Relaxed point defects in Mg3GaAgTe5 (P21)

Each is one defect in a periodic cell, named by the atoms that it adds and removes. Nearby atoms may have rearranged, and its site needn't be the most stable one. Unless it was free, the lattice is the bulk crystal's, which may come from another functional.

Hf in place of one Ga atom (Ag8Ga7HfMg24Te40, charge +1), loosely relaxed in r2SCAN+rVV10:
80
Lattice="9.0207 -7.3801 -0.0091 9.0207 7.3801 -0.0091 -2.2761 0 19.3111" pbc="T T T"
Te 15.734 -0.931 1.246
Mg 6.796 -3.663 1.271
Mg 11.243 -3.651 1.277
Te 2.292 -0.936 1.289
Te 6.826 -0.884 1.289
Te 11.193 -0.875 1.309
Mg 6.806 3.611 1.269
Mg 11.228 3.607 1.275
Hf -0.013 -0.063 2.507
Ga 8.999 -0.005 2.484
Te 9.022 -4.722 2.601
Ag 4.597 0.083 2.632
Ag 13.445 0.08 2.629
Te 9.015 2.625 2.58
Te 4.495 2.833 2.633
Te 13.543 2.831 2.621
Te 9.002 -0.855 4.976
Ga 4.52 -3.711 5.139
Te 4.529 -1.083 5.13
Te 13.565 -1.083 5.126
Ga 4.509 3.669 5.142
Te 8.988 6.464 5.104
Ag 9.036 -3.599 5.21
Ag 9.035 3.652 5.172
Te 6.693 -4.6 6.33
Te 11.364 -4.595 6.342
Mg 11.302 -0.004 6.294
Te 6.671 2.783 6.343
Mg 2.328 -0.004 6.381
Mg 6.746 -0.016 6.399
Te 11.388 2.791 6.353
Mg 15.705 -0.009 6.491
Te 11.242 -0.899 8.911
Mg 6.711 -3.656 8.967
Mg 11.322 -3.67 9.003
Te 2.216 -0.911 8.97
Te 6.762 -0.885 9.04
Mg 6.707 3.701 8.981
Mg 11.325 3.695 9.014
Te 15.777 -0.906 9.097
Te 8.997 -4.579 10.236
Te 8.999 2.788 10.242
Mg 4.451 0.011 10.322
Mg 9.054 0.014 10.33
Mg 13.446 0.013 10.321
Te 4.535 -4.595 10.375
Mg 0.03 0.032 10.372
Te 4.519 2.784 10.378
Mg 9.005 -3.723 12.898
Te 9.074 -0.927 12.949
Mg 9.008 3.659 12.897
Mg 4.471 -3.71 13.003
Te 0.053 -0.925 12.981
Te 4.401 -0.92 12.952
Te 13.417 -0.915 12.954
Mg 4.464 3.675 13.004
Ga 2.236 -0.031 14.147
Ag 6.739 0.016 14.143
Ga 11.243 -0.03 14.137
Te 11.23 2.595 14.142
Ag 15.754 0.011 14.165
Te 2.205 2.594 14.153
Te 6.758 -4.602 14.315
Te 6.756 2.782 14.303
Te 2.254 -0.894 16.645
Te 11.232 -0.896 16.635
Ag 11.251 -3.667 16.67
Te 6.754 -1.092 16.694
Ag 11.274 3.717 16.669
Te 6.754 6.28 16.725
Ga 6.763 -3.712 16.785
Ga 6.758 3.652 16.779
Mg -0.047 0.004 17.909
Mg 4.56 -0.007 17.942
Mg 13.545 0.007 17.869
Te 4.548 2.783 17.936
Te 8.962 2.786 17.944
Te 4.561 -4.589 17.962
Te 8.952 -4.591 17.975
Mg 8.939 -0.007 17.956

Hf in place of one Ga atom (Ag8Ga7HfMg24Te40, charge -1), loosely relaxed in r2SCAN+rVV10:
80
Lattice="9.0207 -7.3801 -0.0091 9.0207 7.3801 -0.0091 -2.2761 0 19.3111" pbc="T T T"
Mg 6.818 -3.759 1.242
Mg 11.217 3.628 1.24
Mg 11.213 -3.682 1.267
Te 11.204 -0.891 1.338
Te 15.851 -0.893 1.324
Mg 6.832 3.694 1.266
Te 2.178 -0.95 1.423
Te 6.836 -0.954 1.41
Te 9.024 -4.783 2.548
Ga -0.019 -0.036 2.541
Ga 9.03 -0.04 2.533
Ag 13.532 0.043 2.572
Ag 4.511 0.062 2.591
Te 9.021 2.595 2.55
Te 4.51 2.825 2.596
Te 13.524 2.814 2.606
Te 9.035 -0.895 5.019
Te 8.994 6.493 5.022
Ga 4.506 -3.709 5.116
Ag 9.041 -3.672 5.103
Te 4.517 -1.078 5.131
Te 13.536 -1.095 5.107
Ga 4.507 3.654 5.109
Ag 9.042 3.717 5.101
Te 6.681 -4.6 6.304
Te 11.372 -4.61 6.336
Mg 11.318 -0.006 6.335
Te 6.688 2.772 6.298
Te 11.37 2.788 6.342
Mg 2.273 -0.03 6.352
Mg 6.755 -0.026 6.365
Mg 15.738 -0.019 6.368
Mg 6.689 -3.699 8.949
Te 11.247 -0.86 8.948
Mg 6.726 3.677 8.942
Mg 11.327 -3.624 8.973
Te 2.229 -0.981 8.962
Te 6.773 -0.922 8.985
Te 15.769 -0.927 8.984
Mg 11.327 3.608 9.037
Te 9.01 -4.573 10.185
Mg 0.005 0.055 10.226
Mg 4.479 0.062 10.198
Te 8.98 2.715 10.253
Te 4.517 2.812 10.345
Te 4.548 -4.688 10.388
Mg 9.012 -0.106 10.442
Mg 13.505 -0.13 10.435
Mg 8.782 3.914 12.763
Mg 9.069 -3.851 12.935
Mg 4.707 -3.457 12.862
Te -0.243 -0.706 12.872
Te 4.689 -0.7 12.86
Te 9.174 -1.12 12.951
Te 13.271 -1.075 12.971
Mg 4.402 3.573 13.061
Te 11.235 3.77 13.99
Te 2.21 2.219 14.081
Hf 2.229 -0.74 14.24
Ag 7.068 0.022 14.217
Ag 15.413 0.02 14.21
Te 6.732 -4.621 14.33
Ga 11.195 0.489 14.266
Te 6.79 2.77 14.318
Ag 11.271 -3.822 16.515
Ag 2.251 -3.383 16.739
Te 6.752 -1.097 16.735
Te 11.253 -1.067 16.732
Te 6.753 6.282 16.736
Ga 6.725 -3.725 16.799
Ga 6.811 3.655 16.795
Te 2.237 -0.652 17.041
Te 4.49 -4.628 17.898
Te 8.932 -4.59 17.947
Mg 13.484 -0.09 17.943
Te 4.594 2.784 17.94
Te 9.035 2.758 17.902
Mg 9.033 -0.086 17.96
Mg 4.705 0.026 18.145
Mg -0.224 0.031 18.156

Hf in place of one Ga atom (Ag8Ga7HfMg24Te40, atomic moments summing to 0.6 μB), loosely relaxed in r2SCAN+rVV10:
80
Lattice="9.0207 -7.3801 -0.0091 9.0207 7.3801 -0.0091 -2.2761 0 19.3111" pbc="T T T"
Mg 6.82 -3.693 1.308
Mg 11.207 -3.684 1.317
Te 11.209 -0.891 1.327
Te 15.83 -0.893 1.304
Mg 6.822 3.688 1.31
Mg 11.204 3.689 1.323
Te 2.174 -0.898 1.395
Te 6.821 -0.899 1.353
Ga -0.034 -0.008 2.518
Ga 9.013 -0.018 2.507
Te 9.012 -4.761 2.585
Ag 4.51 0.059 2.6
Ag 13.526 0.055 2.572
Te 9.012 2.612 2.587
Te 4.503 2.826 2.627
Te 13.525 2.823 2.617
Te 9.015 -0.891 4.993
Te 8.993 6.495 4.993
Ga 4.514 -3.703 5.124
Ag 9.035 -3.658 5.142
Te 4.536 -1.075 5.133
Te 13.549 -1.075 5.107
Ga 4.512 3.678 5.124
Ag 9.03 3.727 5.137
Te 6.684 -4.595 6.323
Te 11.375 -4.589 6.342
Mg 2.275 -0.002 6.286
Mg 11.303 0.002 6.284
Te 6.68 2.788 6.325
Te 11.371 2.795 6.335
Mg 6.761 -0.008 6.367
Mg 15.759 -0.008 6.363
Mg 6.724 -3.656 8.94
Te 2.223 -0.884 8.917
Te 11.253 -0.897 8.907
Mg 6.7 3.722 8.944
Mg 11.326 -3.67 8.985
Te 6.794 -0.882 9.009
Te 15.768 -0.884 9.004
Mg 11.326 3.721 8.972
Mg 4.481 0.029 10.243
Te 8.999 2.809 10.208
Te 4.533 -4.576 10.347
Te 9.002 -4.562 10.252
Mg 0.007 0.039 10.283
Mg 9.067 0.04 10.299
Mg 13.468 0.036 10.273
Te 4.528 2.805 10.384
Mg 8.986 -3.644 12.895
Te -0.046 -0.977 12.871
Te 4.509 -0.951 12.853
Te 9.101 -0.86 12.933
Te 13.421 -0.85 12.923
Mg 8.97 3.612 12.874
Mg 4.515 -3.734 12.982
Mg 4.511 3.754 12.996
Te 11.236 2.646 14.135
Hf 2.233 -0.026 14.195
Ga 11.262 0.018 14.16
Ag 6.793 0.052 14.173
Ag 15.728 0.052 14.181
Te 2.221 2.764 14.169
Te 6.786 -4.575 14.333
Te 6.745 2.804 14.34
Te 6.756 -1.068 16.705
Te 11.249 -0.823 16.664
Ag 11.262 3.74 16.687
Te 6.745 6.31 16.719
Ga 6.772 -3.694 16.826
Ag 11.262 -3.578 16.772
Ga 6.76 3.683 16.833
Te 2.217 -0.857 16.865
Te 4.553 -4.568 17.96
Te 8.96 -4.589 17.987
Mg 4.597 -0.009 18.045
Mg 8.935 0.016 17.997
Mg 13.574 0.017 17.976
Te 4.553 2.786 17.974
Te 8.964 2.813 17.982
Mg -0.135 -0.003 18.086

Hf in place of one Ga atom (Ag8Ga7HfMg24Te40, charge +1), loosely relaxed in HSE06:
80
Lattice="9.0207 -7.3801 -0.0091 9.0207 7.3801 -0.0091 -2.2761 0 19.3111" pbc="T T T"
Mg 6.795 -3.665 1.272
Mg 11.241 -3.655 1.276
Te 2.254 -0.93 1.292
Te 6.83 -0.885 1.293
Te 11.194 -0.877 1.306
Te 15.773 -0.927 1.255
Mg 6.809 3.612 1.271
Mg 11.224 3.609 1.275
Hf -0.016 -0.065 2.513
Ga 9.004 -0.006 2.487
Te 9.021 -4.742 2.592
Ag 4.585 0.078 2.629
Ag 13.457 0.078 2.624
Te 9.017 2.625 2.577
Te 4.493 2.843 2.637
Te 13.541 2.842 2.627
Te 9.003 -0.845 4.979
Ga 4.514 -3.708 5.149
Te 4.526 -1.082 5.139
Te 13.565 -1.083 5.133
Te 8.99 6.484 5.089
Ag 9.032 -3.601 5.209
Ga 4.503 3.671 5.151
Ag 9.032 3.653 5.17
Te 6.683 -4.604 6.334
Te 11.366 -4.6 6.347
Mg 11.305 -0.006 6.304
Te 6.662 2.783 6.347
Mg 2.328 -0.005 6.389
Mg 6.742 -0.015 6.406
Te 11.39 2.787 6.359
Mg 15.704 -0.008 6.491
Te 11.242 -0.903 8.916
Mg 6.709 -3.659 8.968
Mg 11.321 -3.674 9.007
Te 2.219 -0.913 8.974
Te 6.764 -0.888 9.042
Mg 6.705 3.702 8.983
Mg 11.326 3.694 9.018
Te 15.778 -0.905 9.096
Te 8.995 -4.58 10.236
Te 8.998 2.788 10.24
Mg 4.454 0.01 10.317
Mg 9.055 0.015 10.324
Mg 13.447 0.011 10.318
Te 4.534 -4.599 10.373
Mg 0.032 0.032 10.367
Te 4.518 2.781 10.375
Mg 9.011 -3.723 12.892
Te 4.398 -0.919 12.946
Te 9.083 -0.93 12.936
Mg 9.015 3.659 12.891
Mg 4.466 -3.709 12.995
Te 0.063 -0.927 12.972
Te 13.412 -0.913 12.95
Mg 4.459 3.677 12.996
Ga 2.239 -0.033 14.143
Ag 6.744 0.017 14.139
Ga 11.243 -0.033 14.132
Te 2.207 2.589 14.148
Te 11.232 2.589 14.137
Ag 15.759 0.011 14.161
Te 6.756 -4.589 14.308
Te 6.755 2.797 14.297
Te 2.253 -0.881 16.647
Te 11.236 -0.882 16.634
Ag 11.251 -3.666 16.675
Te 6.753 -1.098 16.697
Ag 11.274 3.717 16.672
Te 6.751 6.274 16.728
Ga 6.76 -3.716 16.781
Ga 6.76 3.648 16.778
Mg -0.054 0.004 17.91
Mg 4.563 -0.009 17.944
Mg 13.55 0.005 17.876
Te 4.557 2.782 17.939
Te 8.955 2.784 17.947
Te 4.567 -4.593 17.965
Te 8.943 -4.593 17.977
Mg 8.936 -0.007 17.954

Hf in place of one Ga atom (Ag8Ga7HfMg24Te40, atomic moments summing to 0.6 μB), relaxed in HSE06:
80
Lattice="9.0207 -7.3801 -0.0091 9.0207 7.3801 -0.0091 -2.2761 0 19.3111" pbc="T T T"
Te 2.277 -0.97 1.235
Te 15.746 -0.977 1.204
Mg 6.811 -3.655 1.305
Mg 11.227 -3.644 1.313
Te 6.818 -0.867 1.299
Te 11.208 -0.857 1.316
Mg 6.789 3.626 1.276
Mg 11.242 3.63 1.281
Hf -0.018 -0.056 2.527
Ga 9.004 0.004 2.479
Te 9.02 -4.661 2.578
Ag 4.527 0.05 2.613
Ag 13.519 0.054 2.608
Te 9.016 2.631 2.567
Te 13.547 2.824 2.641
Te 4.486 2.821 2.653
Te 9.002 -0.84 4.98
Te 4.529 -1.084 5.148
Te 13.563 -1.084 5.141
Ga 4.518 -3.71 5.15
Ag 9.034 -3.606 5.186
Ga 4.501 3.67 5.152
Ag 9.035 3.691 5.151
Te 8.993 6.496 5.161
Te 6.683 -4.608 6.343
Mg 11.304 -0.007 6.292
Te 6.668 2.781 6.345
Te 11.368 -4.606 6.356
Mg 2.305 -0.021 6.378
Mg 6.745 -0.013 6.394
Te 11.385 2.783 6.357
Mg 15.733 -0.026 6.477
Te 11.241 -0.907 8.915
Mg 6.708 -3.669 8.958
Mg 11.322 -3.683 8.995
Te 2.238 -0.913 8.987
Te 6.769 -0.894 9.042
Mg 6.706 3.707 8.967
Mg 11.326 3.696 9.001
Te 15.768 -0.903 9.106
Te 8.994 -4.583 10.241
Te 8.998 2.792 10.238
Mg 4.466 0.012 10.318
Mg 9.056 0.017 10.316
Mg 13.442 0.014 10.314
Te 4.53 -4.595 10.377
Mg 0.035 0.024 10.351
Te 4.523 2.784 10.376
Mg 9.005 -3.722 12.895
Te 4.404 -0.916 12.944
Te 9.079 -0.926 12.928
Te 13.402 -0.912 12.939
Mg 9.011 3.664 12.89
Mg 4.467 -3.707 13.001
Te 0.069 -0.922 12.959
Mg 4.462 3.678 12.997
Ga 2.242 -0.033 14.146
Ag 6.746 0.023 14.146
Ga 11.238 -0.033 14.137
Ag 15.755 0.013 14.139
Te 2.207 2.592 14.142
Te 11.228 2.592 14.132
Te 6.755 -4.586 14.312
Te 6.755 2.805 14.3
Te 2.252 -0.878 16.635
Te 11.24 -0.88 16.625
Ag 11.25 -3.664 16.68
Te 6.755 -1.103 16.7
Ag 11.272 3.718 16.677
Te 6.75 6.287 16.704
Ga 6.761 -3.725 16.803
Ga 6.761 3.663 16.791
Mg -0.052 -0.009 17.941
Mg 13.549 -0.009 17.915
Te 4.558 2.771 17.928
Te 8.952 2.77 17.941
Te 4.561 -4.591 17.971
Te 8.948 -4.59 17.986
Mg 4.563 -0.017 17.953
Mg 8.939 -0.016 17.966

Hf in place of one Ga atom (Ag8Ga7HfMg24Te40, charge -1), relaxed in HSE06:
80
Lattice="9.0207 -7.3801 -0.0091 9.0207 7.3801 -0.0091 -2.2761 0 19.3111" pbc="T T T"
Te 2.456 -0.675 1.232
Te 15.567 -0.687 1.191
Mg 6.638 3.919 1.18
Mg 11.424 3.936 1.18
Mg 6.873 -3.842 1.345
Te 6.855 -1.118 1.277
Te 11.114 -1.066 1.334
Mg 11.156 -3.796 1.362
Ga 8.939 0.535 2.441
Te 9.024 -5.14 2.514
Te 9.03 3.854 2.498
Hf 9.003 6.721 2.527
Te 4.543 2.8 2.645
Te 13.496 2.789 2.647
Ag 4.821 0.041 2.67
Ag 13.223 0.029 2.659
Te 8.986 -0.995 4.936
Ag 9.031 -3.761 4.968
Ga 4.47 -3.72 5.138
Ga 4.549 3.656 5.135
Te 4.527 -1.095 5.185
Te 13.557 -1.099 5.175
Ag 9.033 3.891 5.298
Te 8.984 6.694 5.328
Te 6.659 -4.588 6.318
Te 11.39 -4.584 6.326
Mg 11.186 -0.119 6.251
Te 6.714 2.717 6.308
Te 11.336 2.72 6.319
Mg 6.854 -0.126 6.371
Mg 2.387 0.034 6.459
Mg 15.632 0.034 6.561
Mg 6.711 -3.658 8.929
Te 11.264 -0.901 8.933
Mg 6.718 3.652 8.917
Mg 11.327 -3.671 8.959
Te 2.246 -0.96 9.022
Mg 11.314 3.636 8.95
Te 15.768 -0.951 9.142
Te 6.757 -0.891 9.072
Te 9.001 -4.596 10.208
Te 8.995 2.773 10.244
Te 4.533 -4.611 10.346
Mg 4.464 0.002 10.346
Mg 9.063 -0.004 10.316
Mg 13.452 -0.003 10.342
Mg 0.038 0.012 10.351
Te 4.523 2.776 10.354
Mg 9.011 -3.742 12.869
Te 9.084 -0.945 12.926
Mg 9.012 3.661 12.892
Mg 4.47 -3.728 12.972
Te 0.057 -0.923 12.964
Te 4.408 -0.935 12.959
Te 13.42 -0.92 12.966
Mg 4.473 3.668 12.981
Ga 2.24 -0.046 14.149
Ag 6.759 0.026 14.144
Ga 11.236 -0.05 14.144
Te 2.217 2.583 14.127
Te 11.231 2.58 14.122
Ag 15.767 0.006 14.21
Te 6.76 -4.586 14.289
Te 6.759 2.802 14.307
Te 2.24 -0.893 16.623
Te 11.236 -0.9 16.618
Ag 11.287 -3.694 16.687
Te 6.759 -1.06 16.696
Ag 11.232 3.697 16.685
Ga 6.761 -3.673 16.777
Ga 6.764 3.591 16.834
Te 6.756 6.225 16.757
Mg 13.552 0.036 17.839
Te 4.571 -4.581 17.917
Te 8.937 -4.567 17.947
Mg -0.056 0.05 17.882
Te 4.561 2.706 17.979
Te 8.955 2.706 17.99
Mg 4.534 -0.138 18.067
Mg 8.963 -0.137 18.105
